Relaxed structures: Fm-3m BaS(100) on I4/mcm RbN3(112)

8 cells of BaS(100) on 3 of RbN3(112), with [011] along [1-10]; the film is strained by −2.1% and −4.5% in the plane and +1.4% along its normal. The learned potential PET-MAD placed the film on the substrate, for up to three pairs of terminations. DFT then relaxed up to 6 Å on each side of the interface, with the rest of the substrate held and the rest of the film rigid, and the same atoms of each slab alone.

The interface (48 Ba, 126 N, 42 Rb and 48 S atoms), relaxed in r2SCAN+rVV10:
264
Lattice="0 8.8459 0 -17.2584 0 0 0 0 50.4" pbc="T T F"
N -17.138 6.641 6.583
N -11.385 6.641 6.583
N -5.632 6.641 6.583
Rb -15.313 4.462 7.011
Rb -9.56 4.462 7.011
Rb -3.807 4.462 7.011
Rb -15.312 8.815 7.014
Rb -9.56 8.815 7.014
Rb -3.807 8.815 7.014
N -12.416 1.039 7.111
N -6.663 1.039 7.111
N -0.911 1.039 7.111
N -12.414 2.215 7.103
N -6.661 2.215 7.103
N -0.908 2.215 7.103
N -12.412 3.392 7.089
N -6.659 3.392 7.089
N -0.906 3.392 7.089
N -12.4 6.641 7.16
N -6.647 6.641 7.16
N -0.894 6.641 7.16
N -13.425 6.64 7.746
N -7.672 6.64 7.746
N -1.919 6.64 7.746
N -14.99 2.215 9.021
N -9.237 2.215 9.021
N -3.484 2.215 9.021
N -15.852 2.217 9.823
N -10.099 2.217 9.823
N -4.346 2.217 9.823
Rb -12.961 4.433 9.886
Rb -7.208 4.433 9.886
Rb -1.455 4.433 9.886
N -15.835 5.455 9.866
N -10.082 5.455 9.866
N -4.329 5.455 9.866
N -15.837 6.631 9.857
N -10.084 6.631 9.857
N -4.331 6.631 9.857
N -15.84 7.806 9.856
N -10.087 7.806 9.856
N -4.335 7.806 9.856
Rb -12.965 8.84 9.891
Rb -7.212 8.84 9.891
Rb -1.459 8.84 9.891
N -16.71 2.216 10.625
N -10.957 2.216 10.625
N -5.204 2.216 10.625
N -12.552 6.634 11.983
N -6.8 6.634 11.983
N -1.047 6.634 11.983
Rb -16.338 0 12.739
Rb -10.585 0 12.739
Rb -4.832 0 12.739
N -13.462 1.029 12.739
N -7.709 1.029 12.739
N -1.956 1.029 12.739
N -13.462 2.212 12.739
N -7.709 2.212 12.739
N -1.956 2.212 12.739
N -13.462 3.394 12.739
N -7.709 3.394 12.739
N -1.956 3.394 12.739
Rb -16.338 4.423 12.739
Rb -10.585 4.423 12.739
Rb -4.832 4.423 12.739
N -13.462 6.634 12.739
N -7.709 6.634 12.739
N -1.956 6.634 12.739
N -14.371 6.634 13.496
N -8.618 6.634 13.496
N -2.866 6.634 13.496
N -15.953 2.212 14.811
N -10.2 2.212 14.811
N -4.447 2.212 14.811
Rb -13.986 0 15.568
Rb -8.233 0 15.568
Rb -2.48 0 15.568
N -16.862 2.212 15.568
N -11.109 2.212 15.568
N -5.357 2.212 15.568
Rb -13.986 4.423 15.568
Rb -8.233 4.423 15.568
Rb -2.48 4.423 15.568
N -16.862 5.452 15.568
N -11.109 5.452 15.568
N -5.357 5.452 15.568
N -16.862 6.634 15.568
N -11.109 6.634 15.568
N -5.357 6.634 15.568
N -16.862 7.817 15.568
N -11.109 7.817 15.568
N -5.357 7.817 15.568
N -12.019 2.212 16.324
N -6.266 2.212 16.324
N -0.513 2.212 16.324
N -13.6 6.634 17.639
N -7.848 6.634 17.639
N -2.095 6.634 17.639
Rb -11.634 0 18.396
Rb -5.881 0 18.396
Rb -0.128 0 18.396
N -14.51 1.029 18.396
N -8.757 1.029 18.396
N -3.004 1.029 18.396
N -14.51 2.212 18.396
N -8.757 2.212 18.396
N -3.004 2.212 18.396
N -14.51 3.394 18.396
N -8.757 3.394 18.396
N -3.004 3.394 18.396
Rb -11.634 4.423 18.396
Rb -5.881 4.423 18.396
Rb -0.128 4.423 18.396
N -14.51 6.634 18.396
N -8.757 6.634 18.396
N -3.004 6.634 18.396
N -15.419 6.634 19.152
N -9.667 6.634 19.152
N -3.914 6.634 19.152
N -11.228 2.21 20.448
N -17.046 2.22 20.482
N -5.476 2.21 20.453
Rb -9.213 8.831 21.122
Rb -3.476 8.796 21.143
N -12.128 2.21 21.207
N -6.342 2.228 21.249
N -0.713 2.235 21.212
Rb -9.223 4.353 21.235
N -6.366 5.443 21.211
N -6.366 6.62 21.194
N -6.366 7.796 21.18
Rb -15.065 0.099 21.346
Rb -3.532 4.415 21.259
N -12.162 5.453 21.346
N -0.605 5.455 21.33
N -12.188 6.632 21.33
N -0.593 6.633 21.321
N -12.216 7.81 21.318
N -0.581 7.81 21.31
Rb -15.055 4.323 21.384
N -1.635 2.248 21.939
N -13.024 2.212 21.97
N -7.211 2.247 22.044
N -8.774 6.615 23.09
N -3.049 6.641 23.284
N -4.173 0.964 23.736
N -9.712 1.06 23.739
N -16.284 2.288 23.906
N -9.59 6.729 23.932
N -4.169 2.098 24.032
N -4.013 6.684 23.957
Rb -6.915 8.842 24.039
Rb -1.281 0.179 24.142
N -9.603 2.174 24.085
Rb -6.825 4.535 24.115
Rb -1.288 4.413 24.218
Rb -12.395 0.144 24.25
Rb -12.191 4.566 24.286
N -15.223 2.381 24.408
N -4.163 3.239 24.351
N -9.493 3.294 24.45
N -14.393 6.737 24.484
N -15.568 6.741 24.597
N -4.978 6.728 24.625
N -16.736 6.746 24.708
N -10.398 6.848 24.777
N -14.159 2.476 24.894
S -2.675 0.344 27.415
S -7.058 0.357 27.381
Ba -9.253 2.572 27.439
Ba -4.832 2.574 27.379
S -11.421 0.352 27.539
S -7.058 4.764 27.471
S -2.66 4.752 27.512
Ba -13.575 6.943 27.542
Ba -9.287 6.968 27.469
Ba -4.864 6.969 27.458
S -15.696 0.312 27.623
S -11.434 4.735 27.61
Ba -0.529 6.949 27.564
Ba -13.582 2.531 27.663
Ba -0.528 2.525 27.708
S -15.709 4.735 27.663
S -4.892 2.541 30.649
Ba -11.366 0.332 30.736
Ba -7.059 0.339 30.666
Ba -2.756 0.324 30.716
S -9.208 2.542 30.697
Ba -7.058 4.751 30.689
Ba -2.754 4.759 30.732
S -13.523 6.964 30.747
S -9.21 6.97 30.707
S -4.904 6.971 30.711
Ba -15.68 0.312 30.79
S -13.538 2.537 30.825
S -0.593 2.535 30.788
Ba -15.682 4.764 30.798
Ba -11.366 4.751 30.758
S -0.598 6.967 30.761
S -15.688 0.33 33.975
S -11.373 0.33 33.975
S -7.059 0.33 33.975
S -2.744 0.33 33.975
Ba -13.53 2.542 33.975
Ba -9.216 2.542 33.975
Ba -4.901 2.542 33.975
Ba -0.587 2.542 33.975
S -15.688 4.753 33.975
S -11.373 4.753 33.975
S -7.059 4.753 33.975
S -2.744 4.753 33.975
Ba -13.53 6.965 33.975
Ba -9.216 6.965 33.975
Ba -4.901 6.965 33.975
Ba -0.587 6.965 33.975
Ba -15.688 0.33 37.213
Ba -11.373 0.33 37.213
Ba -7.059 0.33 37.213
Ba -2.744 0.33 37.213
S -13.53 2.542 37.213
S -9.216 2.542 37.213
S -4.901 2.542 37.213
S -0.587 2.542 37.213
Ba -15.688 4.753 37.213
Ba -11.373 4.753 37.213
Ba -7.059 4.753 37.213
Ba -2.744 4.753 37.213
S -13.53 6.965 37.213
S -9.216 6.965 37.213
S -4.901 6.965 37.213
S -0.587 6.965 37.213
S -15.684 0.337 40.465
S -11.369 0.337 40.465
S -7.055 0.337 40.465
S -2.74 0.337 40.465
Ba -13.526 2.546 40.456
Ba -9.212 2.546 40.456
Ba -4.897 2.546 40.456
Ba -0.582 2.546 40.456
S -15.684 4.76 40.465
S -11.369 4.76 40.465
S -7.055 4.76 40.465
S -2.74 4.76 40.465
Ba -13.526 6.969 40.456
Ba -9.212 6.969 40.456
Ba -4.897 6.969 40.456
Ba -0.582 6.969 40.456
S -13.525 2.544 43.623
S -9.211 2.544 43.623
S -4.896 2.544 43.623
S -0.582 2.544 43.623
S -13.525 6.967 43.623
S -9.211 6.967 43.623
S -4.896 6.967 43.623
S -0.582 6.967 43.623
Ba -15.682 0.331 43.65
Ba -11.368 0.331 43.65
Ba -7.053 0.331 43.65
Ba -2.739 0.331 43.65
Ba -15.682 4.754 43.65
Ba -11.368 4.754 43.65
Ba -7.053 4.754 43.65
Ba -2.739 4.754 43.65

The strained slab of Fm-3m BaS(100) alone (48 Ba and 48 S atoms), relaxed in r2SCAN+rVV10:
96
Lattice="0 8.8459 0 -17.2584 0 0 0 0 30.24" pbc="T T F"
S -15.694 0.318 7.089
S -11.379 0.317 7.09
S -7.065 0.318 7.09
S -2.751 0.317 7.089
Ba -13.536 2.527 7.072
Ba -9.222 2.527 7.066
Ba -4.907 2.527 7.066
Ba -0.592 2.528 7.063
S -15.694 4.741 7.088
S -11.378 4.741 7.09
S -7.064 4.74 7.089
S -2.75 4.74 7.09
Ba -9.221 6.95 7.066
Ba -0.594 6.949 7.068
Ba -13.536 6.951 7.062
Ba -4.907 6.95 7.066
S -13.545 2.531 10.248
S -9.229 2.532 10.25
S -0.601 2.533 10.247
S -13.544 6.955 10.248
S -4.914 6.955 10.249
S -0.6 6.954 10.25
Ba -15.703 0.319 10.254
Ba -11.386 0.318 10.256
Ba -7.072 0.319 10.256
Ba -2.758 0.32 10.255
S -4.914 2.533 10.25
Ba -15.701 4.742 10.254
Ba -11.386 4.742 10.255
Ba -7.072 4.742 10.255
Ba -2.756 4.742 10.257
S -9.229 6.954 10.251
S -15.702 0.315 13.503
S -11.388 0.315 13.503
S -7.073 0.315 13.503
S -2.759 0.315 13.503
Ba -13.545 2.526 13.503
Ba -9.23 2.526 13.503
Ba -4.916 2.526 13.503
Ba -0.601 2.526 13.503
S -15.702 4.738 13.503
S -11.388 4.738 13.503
S -7.073 4.738 13.503
S -2.759 4.738 13.503
Ba -13.545 6.95 13.503
Ba -9.23 6.95 13.503
Ba -4.916 6.95 13.503
Ba -0.601 6.95 13.503
Ba -15.702 0.315 16.741
Ba -11.388 0.315 16.741
Ba -7.073 0.315 16.741
Ba -2.759 0.315 16.741
S -13.545 2.526 16.741
S -9.23 2.526 16.741
S -4.916 2.526 16.741
S -0.601 2.526 16.741
Ba -15.702 4.738 16.741
Ba -11.388 4.738 16.741
Ba -7.073 4.738 16.741
Ba -2.759 4.738 16.741
S -13.545 6.95 16.741
S -9.23 6.95 16.741
S -4.916 6.95 16.741
S -0.601 6.95 16.741
S -15.699 0.322 19.993
S -11.384 0.322 19.993
S -7.069 0.322 19.993
S -2.755 0.322 19.993
Ba -13.541 2.531 19.984
Ba -9.226 2.531 19.984
Ba -4.912 2.531 19.984
Ba -0.597 2.531 19.984
S -15.699 4.744 19.993
S -11.384 4.744 19.993
S -7.069 4.744 19.993
S -2.755 4.744 19.993
Ba -13.541 6.954 19.984
Ba -9.226 6.954 19.984
Ba -4.912 6.954 19.984
Ba -0.597 6.954 19.984
Ba -15.697 0.316 23.178
Ba -11.382 0.316 23.178
Ba -7.068 0.316 23.178
Ba -2.753 0.316 23.178
S -13.54 2.529 23.15
S -9.226 2.529 23.15
S -4.911 2.529 23.15
S -0.596 2.529 23.15
Ba -15.697 4.739 23.178
Ba -11.382 4.739 23.178
Ba -7.068 4.739 23.178
Ba -2.753 4.739 23.178
S -13.54 6.952 23.15
S -9.226 6.952 23.15
S -4.911 6.952 23.15
S -0.596 6.952 23.15
